Relaxed structures: Fm-3m Pt(111) on P63/mmc Ti2AlC(0001)

9 cells of Pt(111) on 7 of Ti2AlC(0001), with [1-10] along [5-4-10]; the film is strained by −3.3% and −3.3% in the plane and +4.5% along its normal. The learned potential PET-MAD placed the film on the substrate, for up to three pairs of terminations. DFT then relaxed up to 6 Å on each side of the interface, with the rest of the substrate held and the rest of the film rigid, and the same atoms of each slab alone.

The interface (Al14C14Pt54Ti28), relaxed in r2SCAN+rVV10:
110
Lattice="-1.526 7.9293 0 -6.104 -5.2862 0 0 0 40.32" pbc="T T F"
Al -6.098 -3.526 7.384
Al -4.572 -0.883 7.384
Al -1.52 -0.883 7.384
Al -6.098 1.76 7.384
Al -3.046 1.76 7.384
Al -4.572 4.403 7.384
Al -1.52 4.403 7.384
Ti -6.103 -1.762 9.617
Ti -3.051 -1.763 9.617
Ti -4.577 0.881 9.617
Ti -1.525 0.881 9.617
Ti -6.103 3.524 9.617
Ti -3.051 3.524 9.617
Ti -1.525 6.167 9.617
C -4.577 -2.644 10.78
C -6.103 -0.001 10.78
C -3.051 -0.001 10.78
C -7.629 2.642 10.78
C -4.577 2.642 10.78
C -1.525 2.642 10.78
C -3.051 5.285 10.78
Ti -6.103 -3.525 11.926
Ti -4.577 -0.882 11.926
Ti -1.525 -0.882 11.926
Ti -6.103 1.762 11.926
Ti -3.051 1.762 11.926
Ti -4.577 4.405 11.926
Ti -1.525 4.405 11.926
Al -6.104 -1.762 14.175
Al -3.052 -1.762 14.175
Al -4.578 0.881 14.175
Al -1.526 0.881 14.175
Al -6.104 3.524 14.175
Al -3.052 3.524 14.175
Al -1.526 6.167 14.175
Ti -6.103 -3.532 16.44
Ti -4.577 -0.896 16.43
Ti -1.507 -0.886 16.434
Ti -3.05 1.772 16.438
Ti -1.515 4.401 16.426
Ti -6.088 1.757 16.453
Ti -4.573 4.401 16.452
C -3.04 -0.003 17.537
C -4.58 -2.656 17.596
C -6.07 -0.009 17.589
C -7.619 2.629 17.596
C -1.535 2.636 17.587
C -4.573 2.655 17.625
C -3.045 5.304 17.577
Ti -6.13 -1.773 18.744
Ti -3.073 -1.734 18.74
Ti -1.525 0.852 18.745
Ti -1.492 6.118 18.748
Ti -4.514 0.884 18.753
Ti -6.131 3.521 18.774
Ti -3.024 3.573 18.754
Pt -4.868 -1.719 20.947
Pt -2.9 0.024 20.888
Pt -1.371 4.426 20.885
Pt -5.504 0.923 21.016
Pt -0.785 1.827 20.956
Pt -3.396 2.607 21.019
Pt -3.872 5.275 20.964
Pt -1.9 7.135 20.996
Pt -5.906 3.556 21.241
Pt -6.439 -2.017 23.422
Pt -1.874 -1.15 23.409
Pt -4.416 -0.263 23.408
Pt -6.976 0.609 23.448
Pt -2.361 1.485 23.416
Pt -2.877 4.126 23.43
Pt -5.942 -4.669 23.5
Pt -3.889 -2.89 23.493
Pt -4.909 2.358 23.516
Pt -5.444 -3.218 25.847
Pt -3.407 -1.458 25.826
Pt -5.952 -0.58 25.828
Pt -1.374 0.294 25.823
Pt -3.91 1.175 25.831
Pt -1.878 2.939 25.823
Pt -2.396 5.579 25.826
Pt -6.462 2.056 25.854
Pt -4.421 3.823 25.851
Pt -4.917 -1.689 28.197
Pt -2.882 0.073 28.197
Pt -5.426 0.954 28.197
Pt -0.848 1.835 28.197
Pt -3.391 2.716 28.197
Pt -5.934 3.597 28.197
Pt -1.356 4.478 28.197
Pt -3.9 5.359 28.197
Pt -1.865 7.121 28.197
Pt -5.934 -4.628 30.557
Pt -3.9 -2.866 30.557
Pt -6.443 -1.985 30.557
Pt -1.865 -1.104 30.557
Pt -4.408 -0.223 30.557
Pt -6.952 0.658 30.557
Pt -2.373 1.539 30.557
Pt -4.917 2.42 30.557
Pt -2.882 4.182 30.557
Pt -5.426 -3.157 32.962
Pt -3.392 -1.395 32.962
Pt -5.935 -0.514 32.962
Pt -1.357 0.367 32.962
Pt -3.9 1.248 32.962
Pt -6.444 2.129 32.962
Pt -1.866 3.01 32.962
Pt -4.409 3.891 32.962
Pt -2.374 5.653 32.962

The strained slab of Fm-3m Pt(111) alone (Pt54), relaxed in r2SCAN+rVV10:
54
Lattice="-1.526 7.9293 0 -6.104 -5.2862 0 0 0 25.6" pbc="T T F"
Pt -5.495 -3.382 6.826
Pt -3.46 -1.62 6.825
Pt -6.004 -0.739 6.826
Pt -1.425 0.141 6.826
Pt -3.969 1.023 6.826
Pt -6.512 1.904 6.826
Pt -1.934 2.785 6.826
Pt -4.478 3.666 6.826
Pt -2.443 5.428 6.825
Pt -4.793 -1.357 9.246
Pt -2.758 0.405 9.246
Pt -5.301 1.286 9.246
Pt -0.724 2.167 9.246
Pt -3.267 3.048 9.246
Pt -5.81 3.929 9.246
Pt -1.232 4.811 9.246
Pt -3.776 5.692 9.246
Pt -1.741 7.454 9.246
Pt -5.589 -3.657 11.628
Pt -3.555 -1.895 11.628
Pt -6.098 -1.014 11.627
Pt -1.52 -0.133 11.628
Pt -4.063 0.748 11.628
Pt -6.607 1.629 11.627
Pt -2.029 2.51 11.628
Pt -4.572 3.391 11.628
Pt -2.537 5.153 11.627
Pt -4.914 -1.71 14.014
Pt -2.88 0.053 14.014
Pt -5.423 0.933 14.014
Pt -0.845 1.814 14.014
Pt -3.388 2.696 14.014
Pt -5.932 3.577 14.014
Pt -1.354 4.458 14.014
Pt -3.897 5.339 14.014
Pt -1.862 7.101 14.014
Pt -5.931 -4.649 16.374
Pt -3.897 -2.886 16.374
Pt -6.44 -2.005 16.374
Pt -1.862 -1.124 16.374
Pt -4.405 -0.243 16.374
Pt -6.949 0.638 16.374
Pt -2.371 1.519 16.374
Pt -4.914 2.4 16.374
Pt -2.88 4.162 16.374
Pt -5.424 -3.178 18.779
Pt -3.389 -1.416 18.779
Pt -5.933 -0.535 18.779
Pt -1.354 0.346 18.779
Pt -3.898 1.227 18.779
Pt -6.441 2.108 18.779
Pt -1.863 2.989 18.779
Pt -4.407 3.87 18.779
Pt -2.372 5.632 18.779

The interface (Al14C14Pt54Ti28), relaxed in r2SCAN+rVV10:
110
Lattice="-1.526 7.9293 0 -6.104 -5.2862 0 0 0 38.4" pbc="T T F"
Ti -6.103 -3.527 6.502
Ti -4.577 -0.884 6.502
Ti -1.525 -0.884 6.502
Ti -6.103 1.76 6.502
Ti -3.051 1.76 6.502
Ti -4.577 4.403 6.502
Ti -1.525 4.403 6.502
C -4.576 -2.646 7.652
C -6.102 -0.003 7.652
C -3.05 -0.003 7.652
C -7.628 2.64 7.652
C -4.576 2.64 7.652
C -1.524 2.64 7.652
C -3.05 5.283 7.652
Ti -6.101 -1.765 8.8
Ti -3.049 -1.765 8.8
Ti -4.575 0.878 8.8
Ti -1.523 0.878 8.8
Ti -6.101 3.522 8.8
Ti -3.049 3.522 8.8
Ti -1.523 6.165 8.8
Al -6.104 -3.524 11.059
Al -4.578 -0.881 11.059
Al -1.526 -0.881 11.059
Al -6.104 1.762 11.059
Al -3.052 1.762 11.059
Al -4.578 4.405 11.059
Al -1.526 4.405 11.059
Ti -6.109 -1.758 13.338
Ti -3.056 -1.757 13.33
Ti -4.589 0.893 13.338
Ti -1.529 0.887 13.33
Ti -6.099 3.53 13.338
Ti -3.059 3.52 13.339
Ti -1.532 6.17 13.331
C -4.572 -2.636 14.486
C -6.121 0.01 14.486
C -3.058 0.002 14.47
C -0.009 0.003 14.471
C -4.584 2.646 14.506
C -1.534 2.633 14.488
C -3.057 5.289 14.474
Ti -6.089 -3.527 15.617
Ti -4.589 -0.86 15.614
Ti -1.531 -0.877 15.613
Ti -3.054 1.734 15.629
Ti -6.137 1.775 15.627
Ti -4.56 4.423 15.629
Ti -1.542 4.391 15.619
Al -6.083 -1.775 17.81
Al -3.168 -1.399 17.911
Al -1.195 0.824 17.91
Al -4.855 0.929 17.939
Al -5.956 3.708 17.941
Al -1.773 5.907 17.916
Al -2.955 3.286 17.953
Pt -1.545 -0.864 19.816
Pt -4.604 2.659 19.855
Pt -5.667 -4.382 20.049
Pt -3.606 -2.666 19.969
Pt -4.066 -0.022 20.047
Pt -6.585 0.897 19.977
Pt -2.085 1.821 19.979
Pt -2.547 4.464 20.067
Pt -6.128 -1.74 20.205
Pt -2.561 0.323 22.428
Pt -5.107 1.214 22.444
Pt -3.085 2.97 22.441
Pt -5.623 3.844 22.441
Pt -3.591 5.624 22.431
Pt -1.56 7.365 22.424
Pt -4.592 -1.437 22.516
Pt -0.545 2.075 22.518
Pt -1.047 4.748 22.522
Pt -3.077 -1.142 24.842
Pt -1.049 0.611 24.841
Pt -3.589 1.502 24.832
Pt -6.133 2.377 24.833
Pt -4.102 4.142 24.828
Pt -2.067 5.908 24.844
Pt -5.114 -2.914 24.858
Pt -5.621 -0.26 24.863
Pt -1.562 3.258 24.857
Pt -5.648 -4.452 27.207
Pt -3.613 -2.69 27.207
Pt -6.156 -1.809 27.207
Pt -1.578 -0.928 27.207
Pt -4.122 -0.047 27.207
Pt -6.665 0.834 27.207
Pt -2.087 1.715 27.207
Pt -4.63 2.597 27.207
Pt -2.596 4.359 27.207
Pt -4.628 -1.516 29.567
Pt -2.594 0.246 29.567
Pt -5.137 1.127 29.567
Pt -0.559 2.008 29.567
Pt -3.103 2.889 29.567
Pt -5.646 3.77 29.567
Pt -1.068 4.651 29.567
Pt -3.611 5.532 29.567
Pt -1.577 7.295 29.567
Pt -5.14 -2.984 31.972
Pt -3.105 -1.222 31.972
Pt -5.648 -0.341 31.972
Pt -1.07 0.54 31.972
Pt -3.614 1.421 31.972
Pt -6.157 2.302 31.972
Pt -1.579 3.183 31.972
Pt -4.122 4.064 31.972
Pt -2.088 5.826 31.972
